Relaxed structures from a DFT study of these cases:
- H2 adsorbed on methylated amorphous SiO2 (a model of SiOCH), with 2.8 Si-CH3 and 1.4 OH per nm², carrying the product of O-H* + MoO2Br2 → O-MoO2Br* + HBr
- the reaction MoO2Br* + H2 → MoHO2* + HBr on methylated amorphous SiO2 (a model of SiOCH), with 2.8 Si-CH3 and 1.4 OH per nm², carrying the product of O-H* + MoO2Br2 → O-MoO2Br* + HBr
- the reaction MoO2Br* + H2 → MoHOBr(OH)* on methylated amorphous SiO2 (a model of SiOCH), with 2.8 Si-CH3 and 1.4 OH per nm², carrying the product of O-H* + MoO2Br2 → O-MoO2Br* + HBr

They can include metastable forms and reference structures, such as a clean host or a free molecule. Learned potentials proposed many of the starting structures, and made any amorphous part.

A slab (BrC4H19MoO58Si29), relaxed in r2SCAN+rVV10 with the first 34 atoms held:
112
Lattice="12.0481 0 0 -0.1842 12.0409 0 0 0 27.5" pbc="T T F"
H 6.495 8.504 6
H 1.397 2.37 6.221
H 5.891 4.253 6.189
H 11.44 11.547 6.236
O 0.269 11.59 6.618
O 0.771 2.226 6.933
O 8.161 3.645 7.092
H 10.634 4.226 7.212
Si 6.606 3.958 7.436
Si 6.571 8.685 7.449
Si 0.771 0.764 7.654
O 7.192 10.182 7.744
H 2.94 4.14 7.884
Si 9.444 3.98 8.027
O 5.941 2.668 8.148
O 7.549 7.546 8.092
O 5.076 8.57 8.086
O 2.237 0.405 8.21
O 6.488 5.182 8.481
O 9.145 0.083 8.704
O 11.695 0.874 8.784
O 9.067 5.368 8.81
O 3.884 10.753 8.875
O 9.703 2.679 8.951
Si 7.654 6.183 8.968
Si 7.948 10.878 9
Si 3.326 0.06 9.346
Si 10.2 1.178 9.301
Si 4.285 9.267 9.312
O 8.806 9.659 9.647
O 2.968 8.441 9.835
O 6.863 11.426 10.101
O 5.329 9.28 10.562
O 2.308 11.819 10.685
Si 3.013 4.3 9.332
O 3.008 5.894 9.475
O 4.473 1.163 9.662
Si 5.366 2.515 9.671
O 4.383 3.746 9.989
O 1.799 3.601 10.149
O 7.304 6.468 10.514
Si 2.846 7.026 10.586
O 6.534 2.622 10.815
O 10.329 1.09 10.904
Si 9.205 9.478 11.21
O 1.406 6.801 11.301
O 11.73 3.266 11.549
O 10.687 10.026 11.464
O 4.135 7.035 11.586
Si 1.304 3.321 11.67
O 9.019 7.967 11.72
Si 7.097 11.466 11.714
Si 10.469 2.341 11.921
O 9.04 3.157 11.867
Si 4.967 8.404 11.919
Si 7.58 2.409 12.039
Si 7.67 7.094 11.951
Si 2.011 0.301 12.132
O 7.943 0.844 12.064
O 8.186 10.355 12.095
O 1.973 1.931 12.201
O 0.316 11.843 12.34
O 6.409 7.973 12.516
O 1.691 4.581 12.64
O 5.87 11.266 12.745
Si 1.157 6.123 12.763
Si 11.447 10.597 12.766
O 3.974 9.258 12.862
O 7.987 5.961 13.03
O 0.297 9.356 13.263
O 2.735 11.624 13.266
O 10.756 1.813 13.412
O 11.697 6.129 13.368
O 7.089 2.748 13.547
H 9.208 3.91 13.731
O 1.932 7.169 13.753
O 10.401 11.221 13.867
Si 3.356 10.285 13.957
Si 1.139 8.482 14.343
Si 5.971 11.238 14.412
Si 10.308 0.675 14.461
O 9.167 4.291 14.618
Si 8.492 5.782 14.572
H 7.05 9.1 14.714
H 8.279 10.354 14.715
O 6.238 0.718 14.936
O 8.789 0.995 14.861
Si 7.384 1.858 14.92
Si 11.284 6.51 14.94
O 9.691 6.835 14.933
O 2.268 9.5 14.877
O 4.536 10.71 14.948
C 7.274 10.113 15.049
O 1.567 2.446 15.386
H 6.23 5.449 15.443
O 0.044 7.887 15.37
C 7.095 6.048 15.731
H 6.799 7.099 15.704
O 11.246 0.818 15.793
H 11.269 4.255 15.871
H 0.811 5.013 16.056
C 11.782 5.185 16.105
H 7.25 10.126 16.142
Mo 0.757 1.522 16.535
C 7.249 2.765 16.505
H 6.325 3.341 16.553
H 8.093 3.421 16.697
H 7.361 5.807 16.76
H 11.539 5.462 17.133
H 7.205 2.01 17.294
Br 2.031 11.832 17.319
O 0.371 2.537 17.82

A slab (BrC4H21MoO58Si29), relaxed in r2SCAN+rVV10 with the first 34 atoms held:
114
Lattice="12.0481 0 0 -0.1842 12.0409 0 0 0 27.5" pbc="T T F"
H 6.495 8.504 6
H 1.397 2.37 6.221
H 5.891 4.253 6.189
H 11.44 11.547 6.236
O 0.269 11.59 6.618
O 0.771 2.226 6.933
O 8.161 3.645 7.092
H 10.634 4.226 7.212
Si 6.606 3.958 7.436
Si 6.571 8.685 7.449
Si 0.771 0.764 7.654
O 7.192 10.182 7.744
H 2.94 4.14 7.884
Si 9.444 3.98 8.027
O 5.941 2.668 8.148
O 7.549 7.546 8.092
O 5.076 8.57 8.086
O 2.237 0.405 8.21
O 6.488 5.182 8.481
O 9.145 0.083 8.704
O 11.695 0.874 8.784
O 9.067 5.368 8.81
O 3.884 10.753 8.875
O 9.703 2.679 8.951
Si 7.654 6.183 8.968
Si 7.948 10.878 9
Si 3.326 0.06 9.346
Si 10.2 1.178 9.301
Si 4.285 9.267 9.312
O 8.806 9.659 9.647
O 2.968 8.441 9.835
O 6.863 11.426 10.101
O 5.329 9.28 10.562
O 2.308 11.819 10.685
Si 3.014 4.298 9.33
O 3.005 5.893 9.466
O 4.47 1.165 9.661
Si 5.363 2.515 9.667
O 4.384 3.748 9.989
O 1.805 3.591 10.15
O 7.314 6.459 10.518
Si 2.847 7.023 10.58
O 6.533 2.622 10.804
O 10.328 1.093 10.904
Si 9.201 9.486 11.216
O 1.405 6.791 11.29
O 11.73 3.267 11.541
O 10.673 10.043 11.504
O 4.139 7.026 11.576
Si 1.304 3.315 11.668
O 9.024 7.971 11.718
Si 7.09 11.472 11.714
Si 10.46 2.352 11.913
O 9.032 3.166 11.855
Si 4.975 8.393 11.915
Si 7.575 2.415 12.031
Si 7.684 7.088 11.954
Si 2.008 0.288 12.136
O 7.94 0.85 12.064
O 8.171 10.354 12.098
O 1.965 1.924 12.216
O 0.316 11.833 12.362
O 6.415 7.959 12.513
O 1.693 4.575 12.641
O 5.857 11.281 12.737
Si 1.156 6.121 12.755
Si 11.427 10.611 12.814
O 3.99 9.24 12.866
O 8.016 5.964 13.039
O 2.742 11.597 13.249
O 0.243 9.36 13.343
O 10.736 1.842 13.41
O 11.697 6.111 13.361
O 7.062 2.767 13.528
O 1.923 7.175 13.739
H 9.199 3.889 13.756
O 10.396 11.268 13.912
Si 3.36 10.265 13.956
Si 1.129 8.471 14.378
Si 5.957 11.256 14.404
Si 10.277 0.73 14.48
O 9.136 4.265 14.644
Si 8.497 5.772 14.588
H 7.055 9.132 14.677
H 8.275 10.396 14.722
O 6.202 0.74 14.918
O 8.75 1.036 14.859
Si 7.341 1.888 14.911
Si 11.31 6.452 14.949
O 2.282 9.479 14.877
O 4.533 10.711 14.946
O 9.72 6.787 14.972
C 7.268 10.14 15.037
H 6.208 5.521 15.418
O 0.071 7.815 15.408
H 11.429 4.122 15.721
C 7.092 6.08 15.727
H 6.84 7.142 15.707
O 11.187 0.967 15.815
H 0.885 5.009 16.049
C 11.842 5.075 16.048
H 7.229 10.13 16.128
Br 2.593 1.435 16.187
C 7.16 2.799 16.488
H 6.265 3.42 16.485
H 8.021 3.416 16.73
H 7.329 5.818 16.759
O 0.514 10.764 16.776
Mo 0.545 0.393 16.892
H 11.525 5.257 17.078
H 7.03 2.049 17.271
H 9.796 10.379 17.348
H 9.4 10.933 17.646
O 0.238 0.764 18.503

A slab (BrC4H21MoO58Si29), relaxed in r2SCAN+rVV10 with the first 34 atoms held:
114
Lattice="12.0481 0 0 -0.1842 12.0409 0 0 0 27.5" pbc="T T F"
H 6.495 8.504 6
H 1.397 2.37 6.221
H 5.891 4.253 6.189
H 11.44 11.547 6.236
O 0.269 11.59 6.618
O 0.771 2.226 6.933
O 8.161 3.645 7.092
H 10.634 4.226 7.212
Si 6.606 3.958 7.436
Si 6.571 8.685 7.449
Si 0.771 0.764 7.654
O 7.192 10.182 7.744
H 2.94 4.14 7.884
Si 9.444 3.98 8.027
O 5.941 2.668 8.148
O 7.549 7.546 8.092
O 5.076 8.57 8.086
O 2.237 0.405 8.21
O 6.488 5.182 8.481
O 9.145 0.083 8.704
O 11.695 0.874 8.784
O 9.067 5.368 8.81
O 3.884 10.753 8.875
O 9.703 2.679 8.951
Si 7.654 6.183 8.968
Si 7.948 10.878 9
Si 3.326 0.06 9.346
Si 10.2 1.178 9.301
Si 4.285 9.267 9.312
O 8.806 9.659 9.647
O 2.968 8.441 9.835
O 6.863 11.426 10.101
O 5.329 9.28 10.562
O 2.308 11.819 10.685
Si 3.014 4.299 9.33
O 3.013 5.894 9.464
O 4.474 1.163 9.661
Si 5.365 2.515 9.669
O 4.382 3.745 9.99
O 1.8 3.602 10.15
O 7.314 6.463 10.517
Si 2.854 7.022 10.579
O 6.538 2.627 10.806
O 10.329 1.09 10.905
Si 9.206 9.485 11.211
O 1.413 6.791 11.29
O 10.683 10.041 11.477
O 11.733 3.262 11.552
O 4.144 7.027 11.575
Si 1.307 3.315 11.669
O 9.029 7.971 11.718
Si 7.092 11.466 11.715
Si 10.47 2.339 11.924
O 9.04 3.155 11.873
Si 4.977 8.395 11.917
Si 7.576 2.412 12.034
Si 7.686 7.091 11.952
Si 2.019 0.294 12.138
O 7.936 0.847 12.061
O 8.182 10.355 12.097
O 1.974 1.927 12.205
O 0.327 11.832 12.361
O 6.42 7.964 12.513
O 1.694 4.574 12.644
O 5.866 11.266 12.746
Si 1.163 6.12 12.754
Si 11.441 10.6 12.786
O 3.992 9.231 12.88
O 8.016 5.964 13.034
O 2.764 11.598 13.235
O 0.259 9.343 13.298
O 10.758 1.816 13.418
O 11.702 6.127 13.356
O 7.065 2.76 13.533
H 9.203 3.893 13.725
O 1.936 7.171 13.74
O 10.403 11.236 13.889
Si 3.362 10.272 13.956
Si 1.136 8.471 14.353
Si 5.959 11.248 14.413
Si 10.28 0.692 14.469
O 9.166 4.267 14.615
Si 8.507 5.766 14.578
H 7.043 9.118 14.728
H 8.273 10.373 14.718
O 8.75 1 14.826
O 6.205 0.733 14.927
Si 7.354 1.871 14.908
Si 11.311 6.468 14.942
O 2.261 9.501 14.872
O 9.719 6.794 14.966
O 4.531 10.709 14.956
C 7.269 10.134 15.056
O 1.929 1.336 15.43
H 6.235 5.448 15.429
O 0.069 7.841 15.392
H 11.399 4.155 15.737
C 7.1 6.045 15.723
H 6.809 7.096 15.684
O 11.148 0.869 15.842
H 0.886 4.997 16.018
C 11.846 5.1 16.044
H 7.246 10.154 16.149
C 7.237 2.77 16.498
Mo 0.782 1.033 16.624
H 6.315 3.348 16.564
H 8.086 3.419 16.685
H 7.352 5.81 16.757
H 4.46 0.949 17.09
H 11.564 5.291 17.081
H 7.197 2.009 17.281
O 0.801 2.337 17.685
H 4.321 1.109 17.803
Br 1.147 11.06 17.804

A slab (BrC4H19MoO58Si29), relaxed in r2SCAN+rVV10 with the first 34 atoms held:
112
Lattice="12.0481 0 0 -0.1842 12.0409 0 0 0 27.5" pbc="T T F"
H 6.495 8.504 6
H 1.397 2.37 6.221
H 5.891 4.253 6.189
H 11.44 11.547 6.236
O 0.269 11.59 6.618
O 0.771 2.226 6.933
O 8.161 3.645 7.092
H 10.634 4.226 7.212
Si 6.606 3.958 7.436
Si 6.571 8.685 7.449
Si 0.771 0.764 7.654
O 7.192 10.182 7.744
H 2.94 4.14 7.884
Si 9.444 3.98 8.027
O 5.941 2.668 8.148
O 7.549 7.546 8.092
O 5.076 8.57 8.086
O 2.237 0.405 8.21
O 6.488 5.182 8.481
O 9.145 0.083 8.704
O 11.695 0.874 8.784
O 9.067 5.368 8.81
O 3.884 10.753 8.875
O 9.703 2.679 8.951
Si 7.654 6.183 8.968
Si 7.948 10.878 9
Si 3.326 0.06 9.346
Si 10.2 1.178 9.301
Si 4.285 9.267 9.312
O 8.806 9.659 9.647
O 2.968 8.441 9.835
O 6.863 11.426 10.101
O 5.329 9.28 10.562
O 2.308 11.819 10.685
Si 3.017 4.3 9.33
O 3.015 5.894 9.468
O 4.472 1.164 9.661
Si 5.366 2.514 9.67
O 4.385 3.746 9.99
O 1.803 3.601 10.15
O 7.31 6.462 10.517
Si 2.851 7.024 10.582
O 6.534 2.62 10.812
O 10.329 1.091 10.903
Si 9.203 9.48 11.212
O 1.411 6.79 11.292
O 11.73 3.271 11.541
O 10.681 10.032 11.479
O 4.138 7.033 11.583
Si 1.303 3.32 11.667
O 9.023 7.968 11.719
Si 7.094 11.467 11.715
Si 10.466 2.347 11.914
O 9.037 3.161 11.859
Si 4.971 8.402 11.92
Si 7.579 2.41 12.036
Si 7.677 7.091 11.954
Si 2.008 0.293 12.133
O 7.943 0.846 12.065
O 8.179 10.352 12.096
O 1.964 1.928 12.209
O 0.317 11.832 12.348
O 6.413 7.967 12.515
O 1.694 4.575 12.646
O 5.865 11.271 12.744
Si 1.163 6.123 12.758
Si 11.435 10.6 12.787
O 3.982 9.247 12.874
O 8.004 5.966 13.04
O 0.26 9.349 13.303
O 2.743 11.613 13.252
O 10.752 1.827 13.406
O 11.704 6.121 13.362
O 7.082 2.756 13.541
H 9.201 3.896 13.736
O 1.935 7.177 13.741
O 10.396 11.243 13.881
Si 3.356 10.28 13.96
Si 1.134 8.476 14.36
Si 5.964 11.248 14.411
Si 10.304 0.701 14.469
O 9.16 4.273 14.625
Si 8.502 5.773 14.582
H 7.049 9.114 14.71
H 8.274 10.374 14.722
O 6.229 0.731 14.927
O 8.782 1.014 14.864
Si 7.375 1.872 14.919
Si 11.307 6.47 14.946
O 2.26 9.506 14.88
O 9.717 6.801 14.961
O 4.53 10.721 14.95
C 7.269 10.127 15.051
H 6.225 5.49 15.44
O 0.068 7.839 15.394
H 11.39 4.157 15.743
C 7.106 6.059 15.739
H 6.842 7.118 15.728
O 11.249 0.888 15.779
Br 2.541 1.995 15.816
H 0.876 5.005 16.034
C 11.836 5.102 16.055
H 7.24 10.136 16.143
C 7.223 2.777 16.502
H 6.308 3.368 16.535
H 8.073 3.42 16.711
H 7.362 5.795 16.765
Mo 0.609 1.14 16.967
H 11.546 5.295 17.089
H 7.152 2.023 17.289
O 0.821 11.725 17.703
O 0.153 2.203 18.187

A slab (C4H20MoO58Si29), relaxed in r2SCAN+rVV10 with the first 34 atoms held:
112
Lattice="12.0481 0 0 -0.1842 12.0409 0 0 0 27.5" pbc="T T F"
H 6.495 8.504 6
H 1.397 2.37 6.221
H 5.891 4.253 6.189
H 11.44 11.547 6.236
O 0.269 11.59 6.618
O 0.771 2.226 6.933
O 8.161 3.645 7.092
H 10.634 4.226 7.212
Si 6.606 3.958 7.436
Si 6.571 8.685 7.449
Si 0.771 0.764 7.654
O 7.192 10.182 7.744
H 2.94 4.14 7.884
Si 9.444 3.98 8.027
O 5.941 2.668 8.148
O 7.549 7.546 8.092
O 5.076 8.57 8.086
O 2.237 0.405 8.21
O 6.488 5.182 8.481
O 9.145 0.083 8.704
O 11.695 0.874 8.784
O 9.067 5.368 8.81
O 3.884 10.753 8.875
O 9.703 2.679 8.951
Si 7.654 6.183 8.968
Si 7.948 10.878 9
Si 3.326 0.06 9.346
Si 10.2 1.178 9.301
Si 4.285 9.267 9.312
O 8.806 9.659 9.647
O 2.968 8.441 9.835
O 6.863 11.426 10.101
O 5.329 9.28 10.562
O 2.308 11.819 10.685
Si 3.018 4.299 9.33
O 3.017 5.893 9.466
O 4.472 1.163 9.661
Si 5.366 2.513 9.669
O 4.385 3.745 9.991
O 1.804 3.599 10.15
O 7.307 6.462 10.517
Si 2.852 7.023 10.579
O 6.535 2.619 10.81
O 10.326 1.089 10.904
Si 9.201 9.478 11.212
O 1.409 6.79 11.283
O 11.727 3.267 11.538
O 10.679 10.027 11.48
O 4.137 7.032 11.582
Si 1.3 3.318 11.665
O 9.018 7.965 11.72
Si 7.092 11.465 11.715
Si 10.465 2.343 11.917
O 9.036 3.158 11.863
Si 4.968 8.402 11.919
Si 7.576 2.409 12.037
Si 7.673 7.088 11.955
Si 2.005 0.292 12.133
O 7.938 0.844 12.069
O 8.177 10.351 12.096
O 1.96 1.927 12.213
O 0.313 11.83 12.336
O 6.409 7.966 12.517
O 1.686 4.576 12.643
Si 1.157 6.125 12.748
O 5.862 11.264 12.741
Si 11.433 10.601 12.785
O 3.973 9.249 12.866
O 7.998 5.961 13.038
O 11.695 6.133 13.342
O 0.26 9.352 13.303
O 2.733 11.615 13.261
O 10.755 1.826 13.411
O 7.075 2.76 13.538
H 9.198 3.893 13.737
O 1.93 7.174 13.735
O 10.394 11.246 13.878
Si 3.35 10.277 13.959
Si 1.131 8.473 14.356
Si 5.961 11.245 14.408
Si 10.296 0.701 14.469
O 9.165 4.273 14.624
Si 8.497 5.769 14.581
H 7.054 9.114 14.711
H 8.273 10.378 14.721
O 6.222 0.728 14.92
O 8.772 1.022 14.86
Si 7.361 1.876 14.918
Si 11.3 6.469 14.928
O 2.259 9.498 14.881
O 4.528 10.713 14.948
O 9.712 6.801 14.951
C 7.269 10.129 15.05
H 6.229 5.469 15.449
O 0.064 7.833 15.388
H 11.535 4.128 15.567
C 7.103 6.055 15.737
H 6.823 7.11 15.708
O 11.226 0.867 15.8
C 11.832 5.079 16.011
H 0.869 5.095 16.134
H 7.239 10.139 16.142
C 7.2 2.783 16.498
H 6.281 3.368 16.524
H 8.047 3.424 16.718
H 7.364 5.811 16.767
H 11.381 5.147 17.003
H 7.129 2.03 17.287
Mo 11.415 1.48 17.553
H 0.884 2.254 17.775
O 10.266 2.622 18.011
O 11.401 0.235 18.68

A slab (C4H20MoO58Si29), relaxed in r2SCAN+rVV10 with the first 34 atoms held:
112
Lattice="12.0481 0 0 -0.1842 12.0409 0 0 0 27.5" pbc="T T F"
H 6.495 8.504 6
H 1.397 2.37 6.221
H 5.891 4.253 6.189
H 11.44 11.547 6.236
O 0.269 11.59 6.618
O 0.771 2.226 6.933
O 8.161 3.645 7.092
H 10.634 4.226 7.212
Si 6.606 3.958 7.436
Si 6.571 8.685 7.449
Si 0.771 0.764 7.654
O 7.192 10.182 7.744
H 2.94 4.14 7.884
Si 9.444 3.98 8.027
O 5.941 2.668 8.148
O 7.549 7.546 8.092
O 5.076 8.57 8.086
O 2.237 0.405 8.21
O 6.488 5.182 8.481
O 9.145 0.083 8.704
O 11.695 0.874 8.784
O 9.067 5.368 8.81
O 3.884 10.753 8.875
O 9.703 2.679 8.951
Si 7.654 6.183 8.968
Si 7.948 10.878 9
Si 3.326 0.06 9.346
Si 10.2 1.178 9.301
Si 4.285 9.267 9.312
O 8.806 9.659 9.647
O 2.968 8.441 9.835
O 6.863 11.426 10.101
O 5.329 9.28 10.562
O 2.308 11.819 10.685
Si 3.017 4.298 9.331
O 3.017 5.893 9.466
O 4.473 1.163 9.661
Si 5.366 2.513 9.669
O 4.385 3.744 9.991
O 1.804 3.598 10.15
O 7.307 6.462 10.517
Si 2.852 7.023 10.579
O 6.535 2.618 10.811
O 10.327 1.09 10.904
Si 9.202 9.477 11.211
O 1.409 6.793 11.284
O 11.727 3.267 11.54
O 10.682 10.023 11.474
O 4.138 7.032 11.581
Si 1.3 3.318 11.666
O 9.018 7.965 11.72
Si 7.094 11.464 11.715
Si 10.465 2.343 11.918
O 9.036 3.157 11.865
Si 4.968 8.402 11.919
Si 7.577 2.408 12.038
Si 7.672 7.089 11.955
Si 2.005 0.293 12.133
O 7.939 0.843 12.069
O 8.18 10.351 12.095
O 1.96 1.927 12.213
O 0.313 11.829 12.336
O 6.409 7.967 12.516
O 1.685 4.576 12.642
Si 1.158 6.125 12.748
O 5.864 11.263 12.741
Si 11.436 10.597 12.779
O 3.972 9.25 12.866
O 7.996 5.962 13.04
O 11.695 6.139 13.34
O 0.265 9.35 13.298
O 2.735 11.615 13.26
O 10.758 1.823 13.411
O 7.076 2.756 13.539
H 9.194 3.895 13.734
O 1.932 7.172 13.737
O 10.39 11.236 13.87
Si 3.351 10.278 13.959
Si 1.134 8.472 14.354
Si 5.963 11.242 14.408
Si 10.299 0.691 14.462
O 9.16 4.273 14.623
Si 8.497 5.77 14.583
H 7.05 9.108 14.715
H 8.274 10.368 14.715
O 6.23 0.723 14.922
O 8.78 1.023 14.862
Si 7.367 1.874 14.919
Si 11.301 6.473 14.927
O 2.259 9.5 14.882
O 4.529 10.713 14.947
O 9.711 6.803 14.951
C 7.269 10.123 15.048
H 6.224 5.486 15.447
O 0.061 7.841 15.386
H 11.501 4.138 15.57
C 7.105 6.056 15.743
H 6.839 7.115 15.73
O 11.245 0.823 15.789
C 11.831 5.081 16.005
H 0.871 5.062 16.1
H 7.243 10.138 16.141
C 7.204 2.78 16.499
H 6.288 3.371 16.521
H 8.055 3.416 16.723
H 7.364 5.793 16.769
H 11.412 5.159 17.01
H 7.124 2.027 17.287
Mo 11.536 1.574 17.471
O 0.959 2.376 17.612
O 10.303 2.592 18
H 11.604 0.328 18.648

A slab (BrC4H21MoO58Si29), relaxed in r2SCAN+rVV10 with the first 34 atoms held:
114
Lattice="12.0481 0 0 -0.1842 12.0409 0 0 0 27.5" pbc="T T F"
H 6.495 8.504 6
H 1.397 2.37 6.221
H 5.891 4.253 6.189
H 11.44 11.547 6.236
O 0.269 11.59 6.618
O 0.771 2.226 6.933
O 8.161 3.645 7.092
H 10.634 4.226 7.212
Si 6.606 3.958 7.436
Si 6.571 8.685 7.449
Si 0.771 0.764 7.654
O 7.192 10.182 7.744
H 2.94 4.14 7.884
Si 9.444 3.98 8.027
O 5.941 2.668 8.148
O 7.549 7.546 8.092
O 5.076 8.57 8.086
O 2.237 0.405 8.21
O 6.488 5.182 8.481
O 9.145 0.083 8.704
O 11.695 0.874 8.784
O 9.067 5.368 8.81
O 3.884 10.753 8.875
O 9.703 2.679 8.951
Si 7.654 6.183 8.968
Si 7.948 10.878 9
Si 3.326 0.06 9.346
Si 10.2 1.178 9.301
Si 4.285 9.267 9.312
O 8.806 9.659 9.647
O 2.968 8.441 9.835
O 6.863 11.426 10.101
O 5.329 9.28 10.562
O 2.308 11.819 10.685
Si 3.014 4.3 9.332
O 3.01 5.894 9.473
O 4.473 1.163 9.662
Si 5.366 2.514 9.671
O 4.383 3.745 9.99
O 1.799 3.602 10.149
O 7.304 6.467 10.514
Si 2.847 7.025 10.585
O 6.534 2.621 10.815
O 10.329 1.09 10.904
Si 9.205 9.478 11.21
O 1.406 6.8 11.297
O 11.73 3.266 11.549
O 10.686 10.026 11.465
O 4.135 7.034 11.585
Si 1.304 3.321 11.67
O 9.02 7.967 11.72
Si 7.097 11.465 11.714
Si 10.469 2.34 11.921
O 9.04 3.156 11.869
Si 4.967 8.404 11.918
Si 7.58 2.407 12.039
Si 7.671 7.094 11.951
Si 2.011 0.3 12.132
O 7.944 0.843 12.064
O 8.185 10.353 12.095
O 1.972 1.931 12.2
O 0.316 11.841 12.341
O 6.409 7.972 12.516
O 1.69 4.58 12.64
O 5.87 11.267 12.746
Si 1.157 6.122 12.76
Si 11.446 10.597 12.767
O 3.975 9.257 12.862
O 7.988 5.961 13.031
O 0.293 9.355 13.266
O 2.735 11.623 13.266
O 10.759 1.812 13.413
O 11.697 6.13 13.363
O 7.086 2.746 13.547
H 9.204 3.909 13.728
O 1.933 7.168 13.75
O 10.401 11.222 13.868
Si 3.355 10.284 13.957
Si 1.139 8.48 14.343
Si 5.97 11.238 14.412
Si 10.309 0.676 14.463
O 9.163 4.287 14.616
Si 8.492 5.78 14.573
H 7.055 9.1 14.701
H 8.279 10.359 14.723
O 6.239 0.716 14.939
O 8.789 0.998 14.86
Si 7.384 1.858 14.921
Si 11.287 6.505 14.936
O 9.694 6.83 14.935
O 2.268 9.498 14.876
O 4.535 10.71 14.948
C 7.272 10.111 15.048
O 1.587 2.417 15.381
H 6.227 5.459 15.442
O 0.046 7.881 15.371
C 7.096 6.05 15.733
H 6.809 7.103 15.712
O 11.245 0.82 15.795
H 11.29 4.238 15.831
H 0.821 5.01 16.045
C 11.789 5.17 16.088
H 7.24 10.113 16.14
Mo 0.763 1.511 16.535
C 7.249 2.765 16.505
H 6.327 3.345 16.553
H 8.095 3.417 16.699
H 7.36 5.801 16.761
H 11.534 5.423 17.119
H 7.201 2.01 17.293
Br 2.011 11.806 17.334
O 0.391 2.54 17.813
H 2.402 6.297 21.795
H 1.853 6.049 22.227

A slab (BrC4H19MoO58Si29), relaxed in r2SCAN+rVV10 with the first 34 atoms held:
112
Lattice="12.0481 0 0 -0.1842 12.0409 0 0 0 27.5" pbc="T T F"
H 6.495 8.504 6
H 1.397 2.37 6.221
H 5.891 4.253 6.189
H 11.44 11.547 6.236
O 0.269 11.59 6.618
O 0.771 2.226 6.933
O 8.161 3.645 7.092
H 10.634 4.226 7.212
Si 6.606 3.958 7.436
Si 6.571 8.685 7.449
Si 0.771 0.764 7.654
O 7.192 10.182 7.744
H 2.94 4.14 7.884
Si 9.444 3.98 8.027
O 5.941 2.668 8.148
O 7.549 7.546 8.092
O 5.076 8.57 8.086
O 2.237 0.405 8.21
O 6.488 5.182 8.481
O 9.145 0.083 8.704
O 11.695 0.874 8.784
O 9.067 5.368 8.81
O 3.884 10.753 8.875
O 9.703 2.679 8.951
Si 7.654 6.183 8.968
Si 7.948 10.878 9
Si 3.326 0.06 9.346
Si 10.2 1.178 9.301
Si 4.285 9.267 9.312
O 8.806 9.659 9.647
O 2.968 8.441 9.835
O 6.863 11.426 10.101
O 5.329 9.28 10.562
O 2.308 11.819 10.685
Si 3.015 4.299 9.331
O 3.01 5.893 9.47
O 4.472 1.164 9.662
Si 5.366 2.515 9.669
O 4.384 3.746 9.99
O 1.803 3.594 10.15
O 7.309 6.463 10.517
Si 2.85 7.024 10.582
O 6.537 2.627 10.807
O 10.327 1.089 10.904
Si 9.205 9.478 11.21
O 1.409 6.794 11.293
O 11.729 3.266 11.544
O 10.687 10.02 11.471
O 4.138 7.032 11.582
Si 1.303 3.317 11.667
O 9.019 7.968 11.721
Si 7.095 11.466 11.715
Si 10.468 2.34 11.92
O 9.04 3.157 11.871
Si 4.968 8.403 11.92
Si 7.575 2.413 12.036
Si 7.673 7.091 11.955
Si 2.008 0.292 12.134
O 7.934 0.848 12.062
O 8.188 10.359 12.095
O 1.962 1.926 12.215
O 0.317 11.826 12.335
O 6.41 7.97 12.517
O 1.692 4.575 12.642
O 5.868 11.26 12.744
Si 1.161 6.122 12.757
Si 11.443 10.591 12.775
O 3.972 9.249 12.866
O 7.999 5.966 13.04
O 0.273 9.344 13.291
O 2.738 11.616 13.262
O 10.764 1.813 13.41
O 11.702 6.125 13.359
O 7.068 2.762 13.536
H 9.205 3.898 13.727
O 1.937 7.169 13.745
O 10.4 11.229 13.87
Si 3.352 10.278 13.96
Si 1.137 8.471 14.356
Si 5.962 11.247 14.412
Si 10.286 0.683 14.451
O 9.168 4.273 14.617
Si 8.503 5.769 14.581
H 8.269 10.354 14.675
O 8.76 1.005 14.823
H 7.027 9.116 14.792
O 6.21 0.734 14.918
Si 7.359 1.871 14.91
Si 11.305 6.47 14.944
O 2.261 9.5 14.883
O 4.532 10.707 14.948
O 9.715 6.802 14.958
C 7.276 10.143 15.062
H 6.23 5.472 15.441
O 0.064 7.844 15.39
H 11.468 4.143 15.702
C 7.108 6.044 15.742
H 6.838 7.102 15.735
O 11.191 0.838 15.805
H 0.881 5.066 16.096
C 11.838 5.105 16.053
H 7.297 10.217 16.153
C 7.238 2.764 16.502
H 6.319 3.347 16.562
H 8.087 3.412 16.697
H 7.366 5.777 16.767
H 11.479 5.255 17.073
H 7.199 2.001 17.283
Mo 11.104 0.884 17.665
O 9.507 0.688 18.154
O 11.618 2.385 18.223
Br 0.23 11.185 18.607
